Relaxed point defects in MgCdO2 (Pna21)

Each is one defect in a periodic cell, named by the atoms that it adds and removes. Nearby atoms may have rearranged, and its site needn't be the most stable one. Unless it was free, the lattice is the bulk crystal's, which may come from another functional.

O in place of one Cd atom (Cd15Mg16O33, charge +1, atomic moments summing to 0.9 μB), loosely relaxed in r2SCAN:
64
Lattice="-5.9153 -6.9027 5.4255 5.9153 -6.9027 5.4255 -5.9153 6.9027 5.4255" pbc="T T T"
O 0.592 -2.472 2.243
O -2.362 -0.987 2.209
Mg -0.456 -0.875 2.741
O -0.358 -0.797 4.694
O -3.188 -2.722 4.768
O 2.411 -5.848 4.915
O -0.587 -4.602 4.939
O -3.497 -5.947 4.955
O -3.649 1.012 4.953
Cd -5.399 -2.599 5.128
Mg -5.435 -6.038 5.425
Mg 3.472 -4.279 5.437
Cd 0.5 -2.687 5.391
Cd -2.429 -0.772 5.424
Mg -2.536 2.574 5.43
Mg 0.582 -6.071 5.478
Mg -2.458 -4.365 5.516
Mg -5.542 0.94 5.487
Cd -5.405 4.293 5.45
O -5.547 -6.198 7.373
O 0.381 -6.219 7.399
O 3.34 -4.173 7.388
O -5.346 -2.512 7.355
O -5.579 0.743 7.448
O -2.61 2.736 7.375
O -2.586 -4.184 7.484
O -2.345 -7.911 7.585
O 0.594 -2.485 7.62
O -2.373 -0.99 7.669
O -8.257 -0.981 7.756
Mg -3.504 -2.545 7.951
Mg -6.321 -0.963 7.977
Cd -3.495 -6.087 8.12
Cd -6.397 -4.288 8.14
Cd -0.488 -4.331 8.143
Mg -0.458 -0.901 8.139
Cd -3.478 0.878 8.118
Cd -6.488 2.614 8.141
Mg -3.413 -9.483 8.167
Mg 2.533 -9.455 8.234
O 0.588 -9.365 8.189
Mg -0.496 -7.747 8.226
Cd 2.462 -6.021 8.16
O -5.741 -1.041 10.01
O -3.32 -9.595 10.121
O -9.264 -2.732 10.094
O -3.745 -2.45 10.051
O -0.357 -0.756 10.097
O -0.485 -7.541 10.186
O -0.586 -11.404 10.289
O -3.59 -5.876 10.338
O -6.641 -4.661 10.264
O -0.723 -4.375 10.375
O -5.114 -2.226 10.583
Cd -8.387 -0.921 10.825
Cd -2.529 -7.727 10.919
Mg -5.468 -6.077 10.857
Mg -2.628 -4.284 10.865
Cd -2.378 -0.719 10.872
O -5.527 -6.216 12.809
O -2.644 -4.129 12.795
Cd -6.439 -4.332 13.434
Mg -3.425 -9.494 13.569
Cd -3.481 -6.015 13.567

O in place of one Cd atom (Cd15Mg16O33, charge -1, atomic moments summing to 0.9 μB), loosely relaxed in r2SCAN:
64
Lattice="-5.9153 -6.9027 5.4255 5.9153 -6.9027 5.4255 -5.9153 6.9027 5.4255" pbc="T T T"
O 0.563 -2.443 2.229
O -2.373 -0.97 2.273
Mg -0.457 -0.844 2.771
O -0.325 -0.783 4.71
O -3.206 -2.709 4.752
O 2.342 -5.847 4.923
O -3.523 -5.941 4.989
O -0.587 -4.473 4.983
O -3.638 1 4.954
Cd -5.417 -2.603 5.154
Mg -5.442 -6.001 5.436
Mg 3.448 -4.278 5.423
Cd -2.413 -0.776 5.393
Mg -2.534 2.576 5.429
Cd -5.416 4.309 5.433
Mg 0.458 -6.078 5.454
Mg -2.482 -4.344 5.494
Cd 0.515 -2.639 5.458
Mg -5.515 0.888 5.47
O 0.368 -6.171 7.412
O -5.604 -6.145 7.388
O -2.625 -4.187 7.448
O 3.325 -4.155 7.377
O -5.359 -2.419 7.407
O -5.592 0.762 7.41
O -2.649 2.728 7.382
O -2.381 -7.908 7.625
O -2.396 -0.963 7.629
O 0.557 -2.47 7.686
O -8.315 -0.994 7.66
Mg -3.512 -2.543 8.007
Mg -3.443 -9.477 8.147
O 0.599 -9.351 8.079
Cd -3.525 -6.09 8.091
Mg -6.38 -0.894 8.119
Cd -3.519 0.87 8.113
Mg 2.501 -9.476 8.225
Mg -0.484 -7.767 8.169
Cd 2.425 -5.978 8.177
Cd -0.551 -4.326 8.159
Cd -6.4 -4.188 8.233
Mg -0.495 -0.866 8.158
Cd -6.454 2.611 8.189
O -4.127 -3.155 10.044
O -2.846 -2.596 9.992
O -6.245 -0.697 10.028
O -3.348 -9.616 10.097
O -0.47 -7.542 10.12
O -9.288 -2.724 10.109
O -0.375 -0.721 10.115
O -0.624 -11.403 10.252
O -3.566 -5.916 10.334
O -6.659 -4.646 10.309
O -0.639 -4.426 10.391
Cd -8.212 -0.934 10.811
Cd -2.481 -7.765 10.868
Mg -5.472 -6.031 10.857
Mg -2.522 -4.394 10.946
Cd -2.341 -0.567 10.987
O -5.534 -6.205 12.817
O -2.614 -4.173 12.858
Cd -6.426 -4.26 13.351
Mg -3.444 -9.485 13.589
Cd -3.498 -6.056 13.623

O in place of one Cd atom (Cd15Mg16O33, charge -3, atomic moments summing to 0.9 μB), loosely relaxed in r2SCAN:
64
Lattice="-5.9153 -6.9027 5.4255 5.9153 -6.9027 5.4255 -5.9153 6.9027 5.4255" pbc="T T T"
O 0.591 -2.508 2.241
O -2.362 -1.068 2.238
Mg -0.467 -0.907 2.747
O -3.164 -2.837 4.699
O -0.309 -0.733 4.687
O 2.321 -5.927 4.948
O -3.533 0.933 4.879
O -3.701 -5.976 5.109
O -0.405 -4.214 5.223
Cd -5.345 -2.673 5.212
Mg 0.36 -6.082 5.366
Mg -2.379 -4.495 5.415
Cd -2.396 -0.909 5.375
Mg -5.41 0.839 5.425
Mg -2.492 2.52 5.445
Cd -5.457 4.277 5.419
Mg -5.578 -6.05 5.516
Mg 3.421 -4.361 5.453
Cd 0.681 -2.441 5.562
O -5.414 0.697 7.35
O 0.353 -6.247 7.352
O -2.591 -4.264 7.365
O 3.354 -4.237 7.416
O -2.595 2.664 7.4
O -5.643 -6.153 7.47
O -5.295 -2.429 7.485
O -2.351 -7.958 7.626
O -8.249 -1.158 7.597
O -2.302 -1.044 7.6
O 0.632 -2.465 7.8
Mg -3.409 -9.534 8.144
O 0.64 -9.438 8.08
Mg -0.439 -7.849 8.139
Cd -3.521 -6.111 8.053
Cd 2.435 -6.108 8.075
Cd -0.52 -4.343 8.062
Mg -3.418 -2.636 8.104
Mg 2.549 -9.592 8.171
Mg -0.445 -0.889 8.241
Mg -6.351 -0.839 8.224
Cd -3.408 0.779 8.155
Cd -6.36 -4.171 8.304
Cd -6.384 2.496 8.31
O -7.184 0.631 9.48
O -3.142 -2.82 9.988
O -3.257 -9.648 10.089
O -0.359 -7.612 10.092
O -9.259 -2.765 10.167
O -6.014 -1.095 10.221
O -0.478 -0.753 10.191
O -0.651 -11.411 10.28
O -3.513 -5.968 10.305
O -0.55 -4.508 10.316
O -6.58 -4.615 10.396
Mg -2.47 -4.375 10.848
Cd -2.642 -0.977 10.843
Cd -8.23 -0.918 10.813
Cd -2.376 -7.772 10.851
Mg -5.397 -6.032 10.88
O -2.518 -4.265 12.816
O -5.428 -6.27 12.851
Cd -6.372 -4.352 13.396
Mg -3.385 -9.566 13.641
Cd -3.343 -6.151 13.717

Mg in place of one O atom (Cd16Mg17O31, charge +2), loosely relaxed in r2SCAN:
64
Lattice="-5.9153 -6.9027 5.4255 5.9153 -6.9027 5.4255 -5.9153 6.9027 5.4255" pbc="T T T"
Mg -0.331 -0.586 1.623
O -2.182 -1.006 2.203
O 0.421 -2.301 2.268
Mg -1.115 -2.123 3.732
O -3.069 -2.532 4.539
O -0.544 -4.121 4.706
O -3.449 -5.783 4.752
O -3.544 1.084 4.839
O 2.387 -5.788 4.982
O -0.431 -0.879 5.091
Cd -5.271 4.196 5.262
Mg 0.439 -5.85 5.351
Mg -2.444 -4.236 5.377
Cd -5.28 -2.564 5.395
Mg -5.408 0.84 5.353
Mg -2.483 2.632 5.41
Mg 3.546 -4.247 5.457
Cd -2.561 -0.646 5.688
Cd 0.783 -2.611 5.781
O 0.395 -6.073 7.308
O -2.58 -4.184 7.339
O -5.415 0.61 7.298
O -2.758 2.843 7.349
O 3.507 -4.18 7.429
O 0.557 -9.222 7.483
O -5.309 -2.536 7.621
O -2.462 -7.734 7.706
Cd -6.299 2.458 7.838
O -2.37 -0.977 7.875
Mg 2.398 -9.399 8.005
Cd 2.496 -6.035 8.045
O 0.671 -2.49 7.972
Mg -0.494 -7.664 8.06
Cd -3.814 -5.959 8.116
Cd -6.227 -4.589 8.097
Mg -6.332 -0.923 8.097
Mg -3.533 -9.347 8.178
Cd -0.593 -4.353 8.185
Mg -3.432 -2.629 8.163
Cd -3.438 0.965 8.201
Mg -0.469 -0.93 8.292
O -0.27 -7.646 10.002
O -6.277 -0.583 10.037
O -3.295 -9.61 10.108
O -3.373 -2.745 10.111
O -0.539 -11.216 10.18
O -9.108 -2.6 10.153
O -0.604 -4.468 10.434
O -0.35 -0.66 10.439
O -3.591 -5.916 10.484
O -6.489 -4.509 10.483
Cd -2.346 -7.717 10.697
Cd -5.511 -2.553 10.675
Cd -2.646 -0.837 10.709
Mg -2.529 -4.308 10.873
Cd -8.329 -0.689 10.897
Mg -5.472 -6.097 11.06
O -2.505 -4.049 12.824
O -2.289 -7.923 12.944
O -5.528 -6.122 13.221
Cd -3.245 -6.037 13.366
Cd -6.563 -4.08 13.358
Mg -3.245 -9.483 13.633
Mg -5.355 -5.867 15.392

Mg in place of one O atom (Cd16Mg17O31, charge +4), loosely relaxed in r2SCAN:
64
Lattice="-5.9153 -6.9027 5.4255 5.9153 -6.9027 5.4255 -5.9153 6.9027 5.4255" pbc="T T T"
Mg -0.474 -0.842 1.466
O -2.228 -1.009 2.191
O 0.432 -2.312 2.276
Mg -1.13 -2.132 3.769
O -3.069 -2.53 4.557
O -0.56 -4.109 4.715
O -3.473 -5.813 4.805
O -3.553 1.087 4.82
O 2.358 -5.776 4.962
O -0.428 -0.848 5.069
Cd -5.226 4.13 5.17
Mg 0.418 -5.839 5.344
Cd -5.267 -2.56 5.318
Mg -5.423 0.849 5.327
Mg 3.529 -4.264 5.437
Mg -2.463 -4.247 5.366
Mg -2.484 2.602 5.435
Cd 0.789 -2.591 5.743
Cd -2.566 -0.63 5.683
O 0.345 -6.096 7.293
O -2.594 -4.166 7.331
O -5.422 0.638 7.265
O 3.416 -4.193 7.4
O -2.73 2.836 7.355
O 0.558 -9.271 7.553
O -2.442 -7.803 7.636
O -5.282 -2.486 7.558
O -8.187 -1.023 7.584
O 0.651 -2.463 7.938
O -2.387 -0.959 7.872
Cd -6.284 2.463 7.863
Mg 2.406 -9.413 8.031
Cd 2.437 -6.07 8.039
Mg -0.484 -7.702 8.058
Cd -0.535 -4.32 8.137
Mg -6.298 -0.871 8.094
Mg -3.532 -9.371 8.172
Mg -3.427 -2.604 8.151
Cd -3.463 0.977 8.18
Cd -3.228 -5.942 8.347
Cd -6.494 -4.075 8.317
Mg -0.489 -0.918 8.262
O -0.301 -7.637 9.994
O -6.239 -0.603 10.034
O -3.277 -9.602 10.1
O -3.396 -2.775 10.097
O -9.069 -2.645 10.114
O -0.523 -11.265 10.269
O -0.63 -4.467 10.379
O -0.364 -0.7 10.388
O -3.575 -5.921 10.501
O -6.468 -4.511 10.457
Cd -2.727 -0.824 10.607
Cd -2.313 -7.777 10.8
Cd -5.478 -2.516 10.786
Cd -8.309 -0.725 10.826
Mg -2.516 -4.283 10.919
Mg -5.464 -6.1 11.094
O -2.493 -4.056 12.856
O -5.514 -6.113 13.216
Cd -3.229 -6.028 13.406
Cd -6.582 -4.102 13.437
Mg -3.304 -9.466 13.608
Mg -5.361 -5.905 15.348

Mg in place of one O atom (Cd16Mg17O31, charge +3, atomic moments summing to 0.5 μB), relaxed in r2SCAN:
64
Lattice="-5.9153 -6.9027 5.4255 5.9153 -6.9027 5.4255 -5.9153 6.9027 5.4255" pbc="T T T"
Mg -0.381 -0.678 1.547
O -2.19 -1.001 2.193
O 0.424 -2.294 2.278
Mg -1.119 -2.104 3.747
O -3.067 -2.525 4.543
O -0.55 -4.122 4.711
O -3.46 -5.797 4.784
O -3.548 1.082 4.834
O 2.378 -5.785 4.975
O -0.431 -0.868 5.108
Cd -5.253 4.165 5.217
Mg 0.432 -5.852 5.346
Mg -5.416 0.847 5.348
Mg -2.451 -4.235 5.368
Cd -5.27 -2.554 5.353
Mg -2.477 2.618 5.41
Mg 3.542 -4.258 5.457
Cd -2.568 -0.64 5.697
Cd 0.787 -2.616 5.767
O 0.373 -6.081 7.301
O -2.597 -4.171 7.335
O -5.423 0.625 7.292
O -2.733 2.842 7.345
O 3.49 -4.199 7.428
O 0.554 -9.237 7.518
O -8.203 -1.022 7.538
O -5.297 -2.523 7.588
O -2.467 -7.751 7.682
O -2.375 -0.961 7.886
Cd -6.301 2.47 7.852
Mg 2.406 -9.402 8.009
Cd 2.466 -6.053 8.044
O 0.667 -2.493 7.962
Mg -0.5 -7.671 8.063
Mg -6.322 -0.91 8.092
Mg -3.533 -9.359 8.175
Cd -3.619 -5.937 8.199
Cd -6.293 -4.413 8.181
Cd -0.581 -4.347 8.168
Mg -3.431 -2.606 8.161
Cd -3.452 0.982 8.193
Mg -0.467 -0.928 8.272
O -0.288 -7.638 10.002
O -6.264 -0.597 10.033
O -3.284 -9.612 10.106
O -3.392 -2.758 10.107
O -9.092 -2.616 10.142
O -0.525 -11.239 10.23
O -6.472 -4.516 10.447
O -0.618 -4.466 10.413
O -0.349 -0.678 10.414
O -3.596 -5.919 10.463
Cd -2.341 -7.738 10.734
Cd -5.507 -2.538 10.728
Cd -2.674 -0.833 10.657
Mg -2.529 -4.302 10.885
Cd -8.319 -0.707 10.871
Mg -5.47 -6.099 11.09
O -2.511 -4.061 12.83
O -5.516 -6.112 13.218
Cd -3.229 -6.038 13.394
Cd -6.569 -4.083 13.406
Mg -3.257 -9.487 13.625
Mg -5.355 -5.884 15.362

Cd in place of one O atom (Cd17Mg16O31, charge +2), loosely relaxed in r2SCAN:
64
Lattice="-5.9153 -6.9027 5.4255 5.9153 -6.9027 5.4255 -5.9153 6.9027 5.4255" pbc="T T T"
Cd -0.124 -0.185 1.827
O -2.253 -1.018 2.225
O 0.429 -2.374 2.305
Mg -1.152 -2.069 3.634
O -3.073 -2.556 4.538
O -0.543 -4.202 4.741
O -3.458 -5.789 4.758
O -3.552 1.081 4.829
O 2.397 -5.826 5.004
O -0.436 -0.858 5.015
Mg 0.448 -5.896 5.374
Mg -2.436 -4.249 5.382
Cd -5.276 -2.568 5.375
Mg -5.413 0.851 5.358
Mg -2.505 2.634 5.399
Cd -5.328 4.241 5.377
Mg 3.54 -4.267 5.465
Cd 0.757 -2.622 5.691
Cd -2.565 -0.649 5.655
O 0.368 -6.093 7.325
O -2.573 -4.17 7.349
O -5.413 0.593 7.299
O -2.756 2.809 7.343
O 3.477 -4.169 7.433
O 0.531 -9.247 7.507
O -8.21 -1.027 7.535
O -5.292 -2.532 7.611
O -2.458 -7.767 7.691
O -2.364 -0.976 7.821
O 0.662 -2.484 7.87
Cd -6.313 2.411 7.908
Mg 2.367 -9.437 8.015
Cd 2.466 -6.032 8.041
Mg -0.506 -7.68 8.076
Cd -6.269 -4.471 8.138
Mg -6.334 -0.932 8.098
Mg -3.521 -9.381 8.173
Cd -3.678 -5.931 8.154
Cd -0.555 -4.325 8.187
Mg -3.415 -2.604 8.17
Mg -0.46 -0.933 8.233
Cd -3.439 0.937 8.224
O -0.282 -7.645 10.018
O -6.286 -0.609 10.038
O -3.27 -9.622 10.099
O -3.365 -2.733 10.117
O -0.536 -11.232 10.197
O -9.171 -2.609 10.154
O -0.344 -0.683 10.292
O -0.604 -4.461 10.423
O -3.588 -5.909 10.462
O -6.496 -4.495 10.454
Cd -2.352 -7.733 10.722
Cd -5.488 -2.545 10.704
Cd -2.542 -0.854 10.772
Mg -2.517 -4.3 10.875
Cd -8.345 -0.713 10.877
Mg -5.478 -6.09 11.037
O -2.507 -4.064 12.826
O -5.52 -6.111 13.165
Cd -3.25 -6.043 13.372
Cd -6.584 -4.104 13.373
Mg -3.295 -9.479 13.631
Mg -5.36 -5.884 15.364

Cd in place of one O atom (Cd17Mg16O31, charge +4), relaxed in r2SCAN:
64
Lattice="-5.9153 -6.9027 5.4255 5.9153 -6.9027 5.4255 -5.9153 6.9027 5.4255" pbc="T T T"
Cd -0.245 -0.401 1.64
O -2.265 -0.995 2.238
O 0.455 -2.354 2.319
Mg -1.152 -2.105 3.701
O -3.077 -2.546 4.551
O -0.556 -4.154 4.719
O -3.464 -5.817 4.805
O -3.563 1.077 4.825
O 2.374 -5.821 4.99
O -0.425 -0.835 5.011
Cd -5.27 -2.552 5.325
Mg -5.429 0.852 5.339
Cd -5.292 4.179 5.286
Mg 0.426 -5.87 5.356
Mg 3.528 -4.289 5.449
Mg -2.452 -4.248 5.37
Mg -2.505 2.601 5.425
Cd 0.775 -2.606 5.691
Cd -2.569 -0.64 5.663
O 0.309 -6.092 7.302
O -2.594 -4.158 7.335
O -5.424 0.622 7.276
O 3.419 -4.211 7.415
O -2.728 2.8 7.355
O 0.538 -9.271 7.55
O -2.461 -7.815 7.631
O -5.277 -2.498 7.564
O -8.197 -1.044 7.586
O -2.372 -0.964 7.84
O 0.65 -2.466 7.874
Cd -6.315 2.427 7.897
Mg 2.379 -9.438 8.036
Mg -0.503 -7.701 8.065
Cd 2.385 -6.061 8.05
Mg -6.307 -0.891 8.095
Mg -3.507 -9.405 8.182
Cd -0.535 -4.297 8.161
Mg -3.419 -2.591 8.161
Mg -0.47 -0.914 8.2
Cd -3.465 0.945 8.208
Cd -3.246 -5.943 8.308
Cd -6.476 -4.108 8.289
O -0.311 -7.636 10.001
O -6.254 -0.617 10.033
O -3.256 -9.624 10.104
O -3.386 -2.76 10.106
O -9.139 -2.651 10.134
O -0.517 -11.272 10.278
O -0.335 -0.67 10.294
O -6.479 -4.507 10.435
O -0.628 -4.461 10.396
O -3.578 -5.923 10.467
Cd -2.628 -0.849 10.68
Cd -2.327 -7.781 10.798
Cd -5.471 -2.519 10.775
Cd -8.318 -0.748 10.814
Mg -2.519 -4.287 10.907
Mg -5.465 -6.091 11.065
O -2.511 -4.067 12.847
O -5.499 -6.097 13.173
Cd -3.218 -6.046 13.395
Cd -6.59 -4.105 13.428
Mg -3.325 -9.484 13.622
Mg -5.339 -5.882 15.29

Cd in place of one O atom (Cd17Mg16O31, charge +3, atomic moments summing to 0.6 μB), relaxed in r2SCAN:
64
Lattice="-5.9153 -6.9027 5.4255 5.9153 -6.9027 5.4255 -5.9153 6.9027 5.4255" pbc="T T T"
Cd -0.152 -0.24 1.781
O -2.246 -1.004 2.224
O 0.435 -2.359 2.3
Mg -1.153 -2.089 3.647
O -3.073 -2.55 4.539
O -0.547 -4.182 4.725
O -3.461 -5.802 4.788
O -3.554 1.074 4.824
O 2.388 -5.829 4.998
O -0.422 -0.837 4.976
Mg 0.438 -5.887 5.361
Mg -2.44 -4.245 5.375
Cd -5.271 -2.554 5.352
Mg -5.417 0.85 5.351
Mg -2.507 2.619 5.406
Cd -5.318 4.224 5.359
Mg 3.529 -4.277 5.456
Cd -2.551 -0.646 5.649
Cd 0.753 -2.608 5.69
O 0.336 -6.09 7.311
O -2.588 -4.165 7.343
O -5.415 0.597 7.29
O -2.741 2.799 7.348
O 3.458 -4.196 7.427
O 0.53 -9.253 7.522
O -5.285 -2.529 7.592
O -8.212 -1.035 7.551
O -2.473 -7.787 7.667
O -2.354 -0.972 7.818
O 0.654 -2.48 7.87
Cd -6.313 2.409 7.899
Mg 2.37 -9.433 8.021
Cd 2.421 -6.05 8.042
Mg -0.514 -7.684 8.071
Mg -6.327 -0.924 8.094
Mg -3.521 -9.401 8.177
Cd -3.511 -5.936 8.214
Cd -6.348 -4.338 8.202
Cd -0.551 -4.315 8.184
Mg -3.413 -2.59 8.166
Mg -0.459 -0.928 8.244
Cd -3.446 0.93 8.22
O -0.297 -7.64 10.009
O -6.277 -0.615 10.032
O -3.273 -9.623 10.103
O -3.37 -2.739 10.112
O -9.164 -2.629 10.147
O -0.528 -11.243 10.236
O -0.334 -0.667 10.324
O -3.59 -5.911 10.45
O -6.486 -4.501 10.438
O -0.612 -4.46 10.417
Cd -2.347 -7.752 10.749
Cd -5.477 -2.531 10.73
Cd -2.564 -0.852 10.754
Cd -8.334 -0.736 10.848
Mg -2.518 -4.293 10.885
Mg -5.473 -6.091 11.057
O -2.51 -4.065 12.834
O -5.509 -6.108 13.173
Cd -3.233 -6.044 13.391
Cd -6.584 -4.104 13.399
Mg -3.308 -9.487 13.628
Mg -5.351 -5.877 15.334

One Cd vacancy (Cd39Mg40O80, charge -2), relaxed in r2SCAN:
159
Lattice="0 13.8055 0 5.9153 6.9027 -10.851 -11.8307 6.9027 -5.4255" pbc="T T T"
O -2.613 16.536 -14.36
O -5.541 21.448 -14.352
O -5.568 14.572 -14.302
O -2.603 23.43 -14.328
O -2.377 12.821 -14.052
O -5.307 18.277 -14.141
O -2.372 19.732 -14.113
O -5.321 25.157 -14.056
Mg -3.417 11.226 -13.556
Mg -0.458 12.935 -13.603
Cd -3.498 14.686 -13.578
Cd -3.487 21.557 -13.563
Cd -0.508 23.349 -13.644
Mg -6.361 12.955 -13.548
Cd -0.588 16.432 -13.523
Mg -3.432 18.142 -13.548
Mg -6.353 19.837 -13.546
Mg -0.496 19.852 -13.536
Cd -6.419 23.286 -13.546
Cd -6.381 16.503 -13.415
O 2.586 11.074 -11.651
O -3.102 17.958 -11.689
O -6.323 20.132 -11.674
O -3.286 11.079 -11.605
O -6.24 13.03 -11.598
O -0.335 13.065 -11.634
O 2.56 17.986 -11.567
O -0.388 20.011 -11.586
O -0.58 9.367 -11.388
O -3.531 14.784 -11.344
O 2.376 14.801 -11.347
O -6.643 16.056 -11.348
O -0.57 16.215 -11.302
O -3.546 21.74 -11.335
O 2.36 21.72 -11.341
O -6.499 23.2 -11.319
Cd 0.532 11.2 -10.879
Cd 3.481 12.936 -10.89
Cd -8.321 13.002 -10.905
Cd -2.41 12.956 -10.881
Cd 0.449 18.124 -10.871
Cd -8.231 19.787 -10.863
Cd -2.548 19.81 -10.871
Mg -2.467 9.485 -10.838
Mg 3.432 9.498 -10.845
Cd -5.353 11.196 -10.848
Mg 0.487 14.648 -10.826
Mg -5.443 14.667 -10.848
Mg -8.446 16.379 -10.849
Mg -2.504 16.392 -10.825
Mg 3.404 16.389 -10.814
Cd 3.45 19.862 -10.848
Mg -5.454 21.579 -10.832
Mg 0.455 21.59 -10.838
Mg -8.403 23.279 -10.839
O 0.392 7.65 -8.879
O -8.513 9.625 -8.888
O -2.574 9.636 -8.879
O 3.361 9.656 -8.899
O -5.529 14.509 -8.89
O 0.404 14.511 -8.87
O -8.561 16.534 -8.893
O -2.563 16.522 -8.86
O 3.33 16.523 -8.859
O -5.55 21.45 -8.867
O -8.265 12.809 -8.666
O 3.565 12.792 -8.68
O 3.562 5.91 -8.619
O -5.302 11.353 -8.617
O 0.604 11.358 -8.648
O -2.348 12.806 -8.638
O 0.607 18.264 -8.627
O -8.286 19.697 -8.616
O -2.347 19.725 -8.622
Cd -6.421 16.448 -8.334
Cd -3.477 7.749 -8.164
Cd 2.488 7.799 -8.153
Cd -6.436 9.512 -8.158
Mg -9.332 11.237 -8.164
Cd -9.39 14.649 -8.181
Cd -3.477 14.663 -8.155
Cd -0.49 16.395 -8.163
O -5.312 18.258 -8.182
Cd -9.39 21.544 -8.179
Cd -0.502 9.511 -8.142
Mg -3.408 11.232 -8.115
Mg 2.508 11.23 -8.131
Mg -6.371 12.934 -8.133
Mg -0.455 12.931 -8.118
Cd 2.484 14.625 -8.108
Mg -9.35 18.13 -8.114
Mg -3.4 18.129 -8.105
Mg 2.506 18.131 -8.116
Mg -6.382 19.847 -8.099
Mg -0.452 19.853 -8.134
O 2.605 4.19 -6.161
O -0.372 6.181 -6.177
O -9.237 11.096 -6.218
O -3.331 11.096 -6.158
O 2.551 11.082 -6.18
O -6.281 13.076 -6.181
O -0.38 13.073 -6.165
O -9.27 17.988 -6.16
O -6.348 6.269 -6.129
O -3.222 17.986 -6.137
O -9.492 14.813 -5.961
O -6.545 16.227 -5.983
O -9.505 7.921 -5.948
O -3.572 7.93 -5.919
O 2.304 7.893 -5.93
O -6.523 9.393 -5.93
O -0.619 9.366 -5.913
O -3.555 14.808 -5.917
O 2.377 14.781 -5.893
O -0.566 16.237 -5.921
Cd -5.404 18.108 -5.669
Cd 0.521 4.307 -5.471
Cd -2.452 6.083 -5.453
Cd -11.314 11.201 -5.478
Cd -8.368 12.97 -5.469
Mg -11.393 7.799 -5.398
Mg -5.472 7.821 -5.393
Mg 0.433 7.778 -5.415
Mg -8.428 9.494 -5.447
Mg -2.511 9.497 -5.401
Cd -5.411 11.222 -5.414
Cd 0.513 11.212 -5.417
Cd -2.45 12.965 -5.421
Mg -11.379 14.681 -5.438
Mg -5.471 14.693 -5.439
Mg 0.486 14.656 -5.411
Mg -8.414 16.38 -5.44
Mg -2.466 16.371 -5.409
Cd -11.335 18.109 -5.425
Cd -8.396 19.872 -5.434
O 0.345 7.639 -3.464
O -5.561 14.534 -3.475
O 0.353 14.517 -3.461
O -2.588 16.513 -3.46
O -5.565 7.68 -3.438
O -2.609 9.64 -3.447
O -5.321 4.469 -3.334
O 0.595 4.464 -3.233
O -2.372 5.917 -3.218
O -5.342 11.361 -3.182
O 0.573 11.363 -3.187
O -2.38 12.802 -3.187
Cd -0.508 2.603 -2.76
Mg -3.442 4.324 -2.763
Mg -0.475 6.036 -2.722
Cd -3.493 7.758 -2.722
Cd -0.531 9.506 -2.722
Mg -3.447 11.227 -2.67
Mg -0.481 12.941 -2.675
Cd -3.501 14.66 -2.721
O -0.371 6.184 -0.78
O -0.388 13.088 -0.724
O -0.606 2.457 -0.548
O -0.621 9.362 -0.5
